Relaxed structures from a DFT study of these cases:
- an O vacancy with added H near the interface of orthorhombic Hf0.5Zr0.5O2(100) on amorphous SiO2
- an O vacancy near the interface of orthorhombic Hf0.5Zr0.5O2(100) on amorphous SiO2

They can include metastable forms and reference structures, such as a clean host or a free molecule. Learned potentials proposed many of the starting structures, and made any amorphous part.

A periodic cell (HHf25O173Si37Zr25, charge +3), relaxed in r2SCAN:
261
Lattice="11.3069 0 0 0.0483 11.343 0 0 0 25.8547" pbc="T T T"
O 11.178 10.267 0.031
O 6.731 1.046 0.141
O 2.855 5.997 0.12
O 4.942 7.648 0.2
O 7.261 8.826 0.246
O 9.303 1.851 0.274
O 0.332 6.753 0.283
O 4.867 4.084 0.399
O 2.441 10.905 0.362
Zr 2.434 1.823 0.924
Zr 9.114 4.087 0.909
Hf 1.085 4.948 0.895
Hf 3.547 9.264 0.989
Zr 11.286 8.582 1.149
Zr 4.635 5.829 1.234
Zr 6.83 10.677 1.247
Hf 5.923 2.748 1.332
Hf 10.468 0.588 1.421
Hf 8.227 7.374 1.364
O 8.8 10.716 1.741
O 4.258 1.573 1.781
O 10.918 3.672 1.824
O 6.585 6.171 1.837
O 1.855 8.431 1.861
O 7.696 3.3 2.414
O 2.038 3.392 2.439
O 5.32 10.085 2.398
O 0.934 1.074 2.481
O 9.909 7.906 2.53
O 3.23 5.574 2.641
O 8.896 5.586 2.571
O 4.165 7.91 2.626
O 6.504 1.006 2.734
O 11.044 10.211 2.687
O 0.708 6.115 2.929
O 5.299 3.981 3.015
O 7.486 8.649 2.959
O 9.797 1.598 3.118
O 3.006 10.722 3.07
Zr 4.602 0.499 3.595
Zr 0.273 2.833 3.589
Zr 7.055 5.092 3.605
Zr 2.421 7.319 3.567
Zr 9.265 9.678 3.683
Hf 5.641 8.587 3.919
Hf 7.962 1.792 3.992
Hf 3.433 4.061 3.982
Hf 10.305 6.285 3.975
Hf 1.249 10.875 3.979
O 3.491 1.967 4.488
O 10.338 4.219 4.521
O 5.824 6.519 4.459
O 1.245 8.777 4.497
O 8.098 11.081 4.529
O 9.583 8.073 5.033
O 5.067 10.326 5.031
O 0.508 1.279 5.095
O 7.316 3.533 5.054
O 2.761 5.801 5.108
O 1.676 3.549 5.226
O 8.462 5.814 5.206
O 3.944 8.079 5.244
O 6.179 1.277 5.325
O 10.71 10.371 5.296
O 4.698 4.239 5.713
O 0.169 6.495 5.726
O 6.967 8.802 5.664
O 9.172 1.982 5.791
O 2.447 11.068 5.762
Zr 9.126 4.063 6.249
Zr 4.593 6.336 6.218
Zr 0.089 8.611 6.238
Zr 2.316 1.794 6.27
Zr 6.869 10.867 6.252
Hf 8.128 7.416 6.533
Hf 10.387 0.608 6.626
Hf 5.885 2.864 6.61
Hf 1.38 5.125 6.619
Hf 3.649 9.665 6.581
O 6.433 6.238 7.116
O 1.943 8.497 7.11
O 4.149 1.743 7.208
O 10.955 3.965 7.206
O 8.696 10.817 7.193
O 9.887 7.954 7.619
O 0.841 1.125 7.747
O 7.643 3.429 7.72
O 3.174 5.634 7.683
O 5.397 10.226 7.652
O 8.791 5.671 7.829
O 2.015 3.377 7.903
O 4.298 7.973 7.864
O 11.071 10.209 7.891
O 6.555 1.134 7.968
O 7.515 8.555 8.325
O 5.3 3.938 8.415
O 0.776 6.264 8.368
O 3.039 10.784 8.413
O 9.777 1.748 8.489
Zr 2.533 7.447 8.823
Zr 4.755 0.591 8.908
Zr 0.182 2.865 8.927
Zr 6.951 5.248 8.884
Zr 9.235 9.707 8.859
Hf 10.197 6.404 9.109
Hf 3.488 4.046 9.223
Hf 1.213 10.883 9.244
Hf 7.894 1.985 9.298
Hf 5.709 8.689 9.271
O 5.665 6.597 9.721
O 1.284 8.81 9.665
O 10.415 4.382 9.885
O 3.56 1.927 9.984
O 8.37 11.323 10.011
O 2.757 5.803 10.209
O 9.619 8.111 10.186
O 5.163 10.441 10.253
O 7.316 3.744 10.408
O 8.422 5.995 10.405
O 0.509 1.257 10.47
O 1.689 3.495 10.501
O 10.74 10.336 10.465
O 6.212 1.463 10.615
O 3.875 8.176 10.626
O 7.04 8.97 10.917
O 11.309 6.537 11.04
O 4.628 4.278 11.054
O 9.127 2.281 11.18
O 2.341 10.91 11.189
Zr 0.153 8.559 11.35
Hf 9.767 0.457 11.504
Zr 2.326 1.621 11.506
Zr 9.067 4.353 11.513
Hf 1.28 5.149 11.526
Zr 4.456 6.371 11.479
Zr 6.665 10.97 11.695
Hf 8.229 7.629 11.828
Hf 5.999 3.07 12.075
O 6.401 6.389 12.165
O 1.736 8.35 12.394
Hf 3.35 9.488 12.35
O 10.982 4.038 12.486
O 8.403 11.065 12.598
O 9.839 8.702 12.74
O 2.615 5.942 12.818
O 8.88 5.93 13.02
O 3.473 1.098 13.062
O 6.087 1.291 13.128
O 5.121 10.426 13.115
O 7.568 3.887 13.195
O 1.971 3.362 13.282
O 4.581 7.639 13.268
O 10.815 11.033 13.371
O 4.671 3.495 13.534
O 7.263 8.325 13.511
Si 6.121 7.226 13.603
Si 4.803 0.551 13.836
Si 0.444 3.796 13.886
H 0.089 0.072 14.015
Si 10.171 9.591 14.063
Si 7.915 5.209 14.166
O 2.705 9.868 14.229
Si 3.331 3.542 14.371
Si 2.207 6.044 14.439
O 0.715 5.295 14.45
O 11.146 2.542 14.633
O 6.58 6.042 14.644
O 0.196 8.968 14.697
O 3.199 4.979 15.11
O 2.215 7.429 15.191
Si 1.756 8.992 15.185
O 9.036 9.696 15.177
O 4.787 0.701 15.451
O 2.942 2.431 15.472
O 8.823 4.989 15.475
O 0.324 0.316 15.926
Si 11.078 1.83 16.11
Si 4.138 1.867 16.424
O 9.491 7.404 16.411
O 9.521 1.729 16.471
O 5.114 3.164 16.58
Si 9.113 8.974 16.655
O 1.66 9.566 16.707
Si 9.431 5.823 16.763
O 0.598 2.754 17.132
O 10.847 5.114 17.106
Si 0.45 10.544 17.166
O 7.538 3.096 17.401
O 7.7 9.123 17.442
O 10.353 9.744 17.376
Si 8.773 2.187 17.839
Si 6.07 3.579 17.829
O 3.651 1.429 17.901
Si 11.163 3.85 18.092
O 8.615 5.604 18.11
O 6.097 5.152 18.226
O 0.641 0.115 18.475
O 8.284 0.867 18.602
O 9.845 3.087 18.668
Si 7.033 8.908 18.938
O 5.589 2.691 19.087
Si 7.346 5.819 19.065
O 5.423 9.025 19.193
O 0.797 4.286 19.295
Si 4.251 1.833 19.385
O 7.33 7.389 19.364
O 1.3 6.876 19.644
O 0.645 9.386 19.89
O 7.741 9.988 19.902
Si 8.473 0.05 19.985
Si 0.305 10.947 19.98
O 4.669 0.491 20.147
Si 1.216 5.418 20.349
O 10.063 11.127 20.273
O 3.309 2.666 20.419
O 7.523 5.043 20.462
Si 1.536 8.222 20.52
O 3.08 8.69 20.465
Si 4.681 8.759 20.633
O 2.676 5.122 20.94
O 1.055 0.408 21.107
O 7.946 0.98 21.166
O 5.121 4.357 21.212
O 5.211 7.403 21.346
Si 3.605 3.921 21.442
O 0.194 5.494 21.609
Si 4.698 0.125 21.733
Si 6.617 4.607 21.731
O 5.081 9.9 21.717
O 0.946 7.967 22.016
O 7.229 3.255 22.337
O 3.285 0.384 22.418
Si 7.242 1.655 22.417
O 5.762 1.029 22.546
Si 1.713 0.63 22.552
Si 0.413 6.619 22.764
O 6.525 5.759 22.868
Si 5.484 6.999 22.889
O 3.402 3.68 23.04
O 1.42 2.114 23.137
O 4.101 6.665 23.649
O 10.371 6.725 23.643
O 6.188 8.21 23.73
O 1.211 10.911 23.662
O 8.109 1.34 23.761
O 1.598 6.243 23.79
Si 2.528 2.838 24.109
Si 2.812 6.932 24.614
O 3.328 1.727 24.964
O 2.648 8.461 25.136
Si 10.18 6.417 25.231
Si 5.889 8.67 25.224
Si 1.132 11.091 25.245
Si 7.934 1.868 25.25
O 1.873 3.566 25.468
O 10.681 4.764 25.496
O 7.441 3.373 25.619
O 5.211 10.093 25.617
O 0.596 1.215 25.793
O 8.637 5.872 25.802
O 9.677 7.965 25.827

A periodic cell (HHf25O173Si37Zr25, charge +3), relaxed in r2SCAN:
261
Lattice="11.3069 0 0 0.0483 11.343 0 0 0 25.8547" pbc="T T T"
O 11.168 10.274 0.03
O 6.722 1.056 0.13
O 2.851 6.001 0.116
O 4.932 7.653 0.194
O 7.252 8.831 0.247
O 9.294 1.857 0.269
O 0.323 6.756 0.286
O 4.866 4.097 0.393
O 2.433 10.909 0.36
Zr 2.427 1.827 0.921
Zr 9.105 4.093 0.904
Hf 1.079 4.95 0.885
Hf 3.538 9.264 0.976
Zr 11.278 8.587 1.146
Zr 4.626 5.838 1.234
Zr 6.818 10.688 1.238
Hf 5.918 2.758 1.323
Hf 10.458 0.595 1.415
Hf 8.222 7.381 1.363
O 8.788 10.724 1.739
O 4.252 1.585 1.78
O 10.908 3.684 1.823
O 6.575 6.185 1.84
O 1.846 8.441 1.864
O 7.685 3.311 2.406
O 2.028 3.402 2.437
O 5.312 10.095 2.392
O 0.921 1.085 2.476
O 9.901 7.915 2.53
O 3.215 5.587 2.64
O 8.885 5.596 2.579
O 4.158 7.915 2.622
O 6.5 1.014 2.725
O 11.034 10.218 2.682
O 0.698 6.127 2.941
O 5.286 3.997 3.011
O 7.478 8.655 2.96
O 9.786 1.609 3.115
O 2.997 10.738 3.069
Zr 4.594 0.513 3.589
Zr 0.261 2.846 3.584
Zr 7.045 5.102 3.606
Zr 2.41 7.328 3.567
Zr 9.254 9.685 3.677
Hf 5.632 8.591 3.91
Hf 7.952 1.801 3.985
Hf 3.418 4.075 3.979
Hf 10.295 6.294 3.982
Hf 1.241 10.886 3.969
O 3.48 1.983 4.485
O 10.328 4.227 4.526
O 5.82 6.527 4.473
O 1.234 8.79 4.5
O 8.088 11.088 4.53
O 7.304 3.538 5.039
O 9.571 8.082 5.041
O 5.056 10.328 5.017
O 0.495 1.29 5.084
O 2.75 5.815 5.115
O 1.661 3.565 5.232
O 8.454 5.819 5.227
O 3.932 8.085 5.237
O 6.156 1.281 5.305
O 10.689 10.388 5.286
O 4.683 4.26 5.712
O 0.156 6.506 5.74
O 6.958 8.801 5.666
O 9.163 1.997 5.8
O 2.431 11.081 5.756
Zr 4.577 6.353 6.228
Zr 0.076 8.624 6.236
Zr 6.847 10.863 6.235
Zr 2.292 1.809 6.266
Zr 9.124 4.072 6.26
Hf 10.384 0.616 6.61
Hf 5.856 2.878 6.576
Hf 1.371 5.139 6.635
Hf 8.114 7.418 6.551
Hf 3.629 9.669 6.568
O 6.429 6.227 7.146
O 1.929 8.503 7.111
O 4.121 1.767 7.197
O 10.944 3.984 7.229
O 8.669 10.885 7.217
O 9.873 7.968 7.636
O 5.369 10.232 7.632
O 0.806 1.152 7.736
O 7.612 3.429 7.68
O 3.169 5.636 7.69
O 6.501 1.129 7.915
O 2.006 3.389 7.917
O 8.786 5.67 7.876
O 4.28 7.977 7.858
O 11.059 10.222 7.854
O 7.501 8.588 8.313
O 5.311 3.916 8.431
O 0.765 6.271 8.392
O 3.014 10.803 8.391
O 9.756 1.813 8.561
Zr 2.508 7.475 8.844
Zr 4.695 0.598 8.893
Zr 6.945 5.228 8.9
Zr 9.226 9.728 8.85
Zr 0.187 2.89 8.956
Hf 7.83 1.916 9.183
Hf 3.487 4.048 9.234
Hf 10.192 6.454 9.152
Hf 1.193 10.896 9.236
Hf 5.692 8.694 9.263
O 5.682 6.602 9.721
O 1.254 8.826 9.671
O 8.309 0.041 10.047
O 3.544 1.939 9.995
O 10.465 4.419 9.988
O 2.776 5.811 10.207
O 9.581 8.159 10.211
O 5.135 10.455 10.224
O 0.525 1.266 10.444
O 7.535 3.608 10.439
O 8.391 6.021 10.438
O 10.703 10.354 10.374
O 1.694 3.512 10.533
O 6.187 1.486 10.574
O 3.881 8.184 10.605
O 7.002 8.989 10.912
O 4.708 4.301 11.021
O 11.295 6.622 11.047
O 2.325 10.91 11.172
Zr 0.124 8.668 11.426
Zr 2.311 1.612 11.53
Hf 1.253 5.211 11.491
Zr 4.452 6.391 11.476
Hf 9.798 0.303 11.643
Zr 9.071 4.48 11.596
Zr 6.629 10.984 11.659
O 9.524 2.329 11.761
Hf 8.194 7.676 11.868
Hf 6.015 3.068 12.068
H 10.374 2.619 12.151
O 6.384 6.404 12.188
O 1.754 8.343 12.362
Hf 3.335 9.506 12.371
O 11.031 4.193 12.593
O 8.335 10.99 12.61
O 2.57 5.945 12.831
O 9.834 8.501 12.826
O 3.481 1.07 13.055
O 6.091 1.29 13.103
O 8.839 5.96 13.07
O 5.135 10.422 13.106
O 10.919 10.724 13.072
O 7.543 3.924 13.204
O 2 3.371 13.317
O 4.547 7.644 13.261
O 4.686 3.465 13.5
O 7.214 8.348 13.54
Si 6.084 7.24 13.623
Si 4.816 0.542 13.834
Si 0.515 3.843 13.974
Si 10.282 9.54 14.041
Si 7.868 5.227 14.212
O 2.735 9.857 14.242
Si 3.37 3.551 14.371
Si 2.271 6.057 14.483
O 11.151 2.558 14.606
O 0.807 5.284 14.636
O 6.531 6.057 14.671
O 0.253 8.859 14.733
O 3.328 5.006 15.08
O 2.329 7.441 15.234
Si 1.798 8.986 15.221
O 9.135 9.711 15.153
O 4.809 0.706 15.445
O 2.977 2.452 15.48
O 8.782 4.994 15.508
O 0.315 0.296 15.943
Si 11.081 1.805 16.067
O 9.519 1.747 16.435
Si 4.164 1.869 16.427
O 9.479 7.402 16.415
O 5.151 3.156 16.587
Si 9.146 8.989 16.633
O 1.692 9.581 16.733
Si 9.429 5.827 16.783
O 0.601 2.748 17.087
O 10.841 5.108 17.107
Si 0.462 10.55 17.174
O 7.559 3.091 17.432
O 7.721 9.151 17.415
O 10.379 9.723 17.398
Si 8.802 2.175 17.826
Si 6.091 3.572 17.849
O 3.666 1.43 17.899
Si 11.181 3.832 18.068
O 8.634 5.595 18.141
O 6.111 5.147 18.24
O 0.646 0.113 18.494
O 8.331 0.845 18.583
O 9.877 3.061 18.663
Si 7.05 8.923 18.907
O 5.596 2.686 19.101
Si 7.355 5.828 19.075
O 5.437 9.033 19.175
O 0.818 4.276 19.271
O 7.34 7.403 19.335
Si 4.254 1.831 19.388
O 1.302 6.869 19.637
O 0.658 9.382 19.912
O 7.748 9.992 19.892
Si 8.492 0.047 19.979
Si 0.313 10.941 19.991
O 4.657 0.483 20.147
Si 1.215 5.408 20.333
O 10.073 11.114 20.309
O 3.313 2.663 20.424
O 7.524 5.075 20.486
Si 1.552 8.21 20.517
O 3.098 8.671 20.453
Si 4.699 8.755 20.614
O 2.672 5.119 20.942
O 1.07 0.409 21.111
O 7.948 0.993 21.144
O 5.12 4.364 21.209
O 5.234 7.402 21.334
Si 3.607 3.922 21.44
O 0.191 5.484 21.596
Si 4.701 0.117 21.73
Si 6.612 4.615 21.739
O 5.089 9.893 21.707
O 0.973 7.946 22.018
O 7.226 3.258 22.335
O 3.296 0.371 22.435
Si 7.246 1.657 22.401
O 5.769 1.023 22.536
Si 1.723 0.626 22.553
Si 0.415 6.603 22.755
O 6.507 5.753 22.889
Si 5.479 7.005 22.882
O 3.409 3.684 23.042
O 1.431 2.11 23.14
O 4.085 6.689 23.633
O 10.372 6.724 23.637
O 6.187 8.213 23.728
O 1.208 10.911 23.663
O 8.11 1.343 23.751
O 1.587 6.222 23.797
Si 2.535 2.841 24.108
Si 2.8 6.931 24.606
O 3.334 1.736 24.972
O 2.629 8.459 25.135
Si 7.928 1.875 25.238
Si 10.176 6.421 25.225
Si 5.884 8.674 25.218
Si 1.123 11.096 25.242
O 1.871 3.568 25.466
O 10.674 4.767 25.491
O 7.437 3.38 25.61
O 5.203 10.097 25.61
O 0.589 1.221 25.79
O 8.632 5.878 25.803
O 9.671 7.97 25.822

A periodic cell (HHf25O173Si37Zr25, charge +3), relaxed in r2SCAN:
261
Lattice="11.3069 0 0 0.0483 11.343 0 0 0 25.8547" pbc="T T T"
O 11.17 10.281 0.032
O 6.726 1.066 0.137
O 2.857 6.003 0.122
O 4.941 7.657 0.203
O 7.261 8.84 0.248
O 9.3 1.871 0.272
O 0.33 6.764 0.285
O 4.87 4.104 0.394
O 2.437 10.912 0.361
Zr 2.432 1.838 0.923
Zr 9.108 4.107 0.911
Hf 1.085 4.956 0.881
Hf 3.546 9.271 0.977
Zr 11.285 8.597 1.15
Zr 4.636 5.841 1.242
Zr 6.825 10.695 1.241
Hf 5.926 2.769 1.33
Hf 10.466 0.609 1.419
Hf 8.229 7.394 1.37
O 8.794 10.74 1.741
O 4.257 1.6 1.778
O 10.913 3.702 1.826
O 6.584 6.196 1.842
O 1.855 8.449 1.858
O 7.692 3.329 2.414
O 2.036 3.424 2.434
O 5.319 10.112 2.396
O 0.929 1.107 2.475
O 9.906 7.934 2.534
O 8.893 5.614 2.586
O 4.163 7.941 2.637
O 6.502 1.035 2.73
O 3.227 5.606 2.651
O 11.045 10.236 2.679
O 0.706 6.149 2.943
O 5.295 4.018 3.011
O 7.482 8.671 2.965
O 9.794 1.626 3.116
O 3.005 10.759 3.067
Zr 4.601 0.528 3.591
Zr 0.27 2.87 3.588
Zr 7.051 5.125 3.615
Zr 2.417 7.346 3.572
Zr 9.26 9.712 3.68
Hf 5.64 8.614 3.926
Hf 7.958 1.824 3.991
Hf 3.432 4.096 3.989
Hf 10.304 6.317 3.988
Hf 1.249 10.91 3.97
O 3.491 2.003 4.483
O 10.338 4.254 4.531
O 5.825 6.549 4.474
O 1.249 8.815 4.499
O 8.088 11.113 4.524
O 9.58 8.109 5.044
O 5.064 10.357 5.028
O 0.513 1.316 5.083
O 7.314 3.569 5.057
O 2.759 5.837 5.12
O 1.674 3.588 5.234
O 8.46 5.85 5.233
O 6.172 1.315 5.322
O 3.952 8.108 5.268
O 10.7 10.416 5.268
O 4.696 4.277 5.721
O 0.167 6.534 5.744
O 6.966 8.833 5.679
O 9.172 2.029 5.786
O 2.447 11.104 5.759
Zr 4.583 6.368 6.24
Zr 0.086 8.66 6.227
Zr 2.323 1.832 6.264
Zr 9.127 4.102 6.267
Zr 6.854 10.905 6.252
Hf 10.394 0.654 6.599
Hf 5.891 2.902 6.614
Hf 1.381 5.165 6.636
Hf 8.119 7.45 6.556
Hf 3.647 9.702 6.592
O 6.425 6.28 7.145
O 1.937 8.533 7.116
O 4.151 1.785 7.209
O 10.954 4.01 7.228
O 8.688 10.883 7.181
O 9.882 8.006 7.636
O 0.835 1.181 7.722
O 7.643 3.466 7.722
O 3.168 5.679 7.701
O 5.39 10.27 7.65
O 11.077 10.252 7.822
O 2.031 3.416 7.912
O 8.793 5.714 7.873
O 4.278 8.023 7.918
O 6.556 1.175 7.962
O 5.3 3.974 8.429
O 0.772 6.298 8.398
O 7.497 8.606 8.36
O 3.037 10.837 8.401
O 9.784 1.794 8.496
Zr 9.235 9.777 8.826
Zr 4.751 0.638 8.901
Zr 0.209 2.901 8.934
Zr 6.94 5.275 8.903
Zr 2.492 7.516 8.858
Hf 10.196 6.511 9.144
Hf 1.199 10.933 9.202
Hf 7.91 1.99 9.299
Hf 3.49 4.101 9.254
Hf 5.695 8.711 9.314
O 1.226 8.861 9.663
O 5.679 6.632 9.78
O 3.578 1.961 10.036
O 10.545 4.481 9.98
O 8.311 11.328 10.033
O 2.767 5.866 10.222
O 9.54 8.211 10.214
O 5.15 10.485 10.248
O 10.685 10.43 10.335
O 0.534 1.317 10.431
O 7.36 3.755 10.404
O 8.455 6 10.428
O 1.715 3.533 10.497
O 6.206 1.506 10.592
O 3.899 8.246 10.719
O 11.277 6.726 11.033
O 6.971 8.945 11.041
O 4.67 4.353 11.075
O 2.232 10.938 11.127
O 9.168 2.284 11.219
Hf 1.147 5.232 11.402
Zr 0.115 8.777 11.432
Zr 2.295 1.648 11.52
Zr 9.095 4.328 11.535
Zr 4.407 6.429 11.536
Hf 9.769 0.414 11.576
Zr 6.658 10.99 11.668
Hf 8.241 7.587 11.782
Hf 5.996 3.053 12.04
O 6.418 6.463 12.228
O 1.747 8.449 12.358
Hf 3.279 9.683 12.379
O 11.016 4.125 12.531
O 8.363 11.036 12.63
O 2.41 5.928 12.811
O 9.78 8.473 12.828
O 3.438 0.787 13.006
O 8.848 5.885 13.034
O 10.903 10.691 13.009
O 6.052 1.244 13.084
O 7.564 3.824 13.206
O 5.208 10.317 13.159
O 1.97 3.233 13.301
O 4.603 3.304 13.46
O 4.527 7.421 13.452
Si 6.066 7.082 13.72
O 7.176 8.293 13.696
Si 4.82 0.457 13.832
Si 0.468 3.733 13.906
Si 10.251 9.545 13.999
Si 7.954 5.114 14.191
O 2.741 9.794 14.304
Si 3.316 3.473 14.357
H 7.643 8.822 14.38
Si 2.178 5.977 14.464
O 11.083 2.467 14.56
O 0.762 5.13 14.655
O 6.621 5.927 14.716
O 0.196 8.892 14.751
O 3.296 4.951 15.008
O 9.032 9.604 15.105
O 2.185 7.353 15.238
Si 1.757 8.927 15.229
O 4.801 0.661 15.439
O 2.947 2.386 15.485
O 8.891 4.915 15.479
O 0.313 0.261 15.931
Si 11.054 1.764 16.043
O 9.499 1.675 16.439
Si 4.15 1.821 16.421
O 9.475 7.358 16.401
O 5.128 3.116 16.572
Si 9.136 8.936 16.638
O 1.657 9.515 16.749
Si 9.456 5.778 16.773
O 0.569 2.728 17.048
O 10.874 5.12 17.165
Si 0.455 10.522 17.165
O 7.544 3.053 17.401
O 7.697 9.098 17.39
O 10.345 9.721 17.359
Si 8.786 2.141 17.819
Si 6.077 3.534 17.826
O 3.665 1.384 17.899
Si 11.183 3.799 18.07
O 8.602 5.548 18.092
O 6.089 5.108 18.221
O 0.63 0.086 18.484
O 8.305 0.828 18.601
O 9.862 3.037 18.642
Si 7.036 8.881 18.9
Si 7.341 5.784 19.048
O 5.597 2.65 19.086
O 5.429 9 19.175
O 0.815 4.209 19.291
O 7.333 7.361 19.309
Si 4.256 1.796 19.384
O 1.28 6.824 19.627
O 0.66 9.349 19.882
O 7.755 9.948 19.868
Si 8.486 0.01 19.982
Si 0.311 10.908 19.985
O 4.668 0.455 20.149
Si 1.209 5.365 20.335
O 10.069 11.075 20.296
O 3.317 2.635 20.416
O 3.092 8.62 20.438
O 7.521 5.038 20.461
Si 1.541 8.171 20.497
Si 4.689 8.722 20.617
O 2.675 5.094 20.926
O 1.065 0.374 21.106
O 7.946 0.93 21.168
O 5.121 4.34 21.195
O 5.241 7.378 21.338
Si 3.609 3.898 21.43
O 0.199 5.451 21.609
Si 4.697 0.091 21.734
Si 6.614 4.587 21.723
O 5.069 9.864 21.708
O 0.96 7.924 21.998
O 7.224 3.225 22.309
O 3.29 0.358 22.428
Si 7.244 1.625 22.409
Si 1.717 0.612 22.549
O 5.767 0.99 22.545
Si 0.419 6.586 22.756
O 6.518 5.727 22.874
Si 5.492 6.981 22.888
O 3.409 3.667 23.03
O 1.427 2.102 23.126
O 4.101 6.667 23.642
O 10.377 6.72 23.636
O 6.2 8.19 23.735
O 1.205 10.906 23.666
O 8.11 1.34 23.762
O 1.599 6.225 23.795
Si 2.528 2.833 24.1
Si 2.812 6.929 24.61
O 3.326 1.731 24.966
O 2.648 8.46 25.129
Si 7.932 1.884 25.245
Si 10.181 6.429 25.228
Si 5.893 8.672 25.221
Si 1.126 11.101 25.246
O 1.87 3.573 25.454
O 10.677 4.774 25.491
O 7.441 3.39 25.613
O 5.212 10.097 25.605
O 0.594 1.228 25.789
O 8.637 5.889 25.808
O 9.679 7.978 25.823
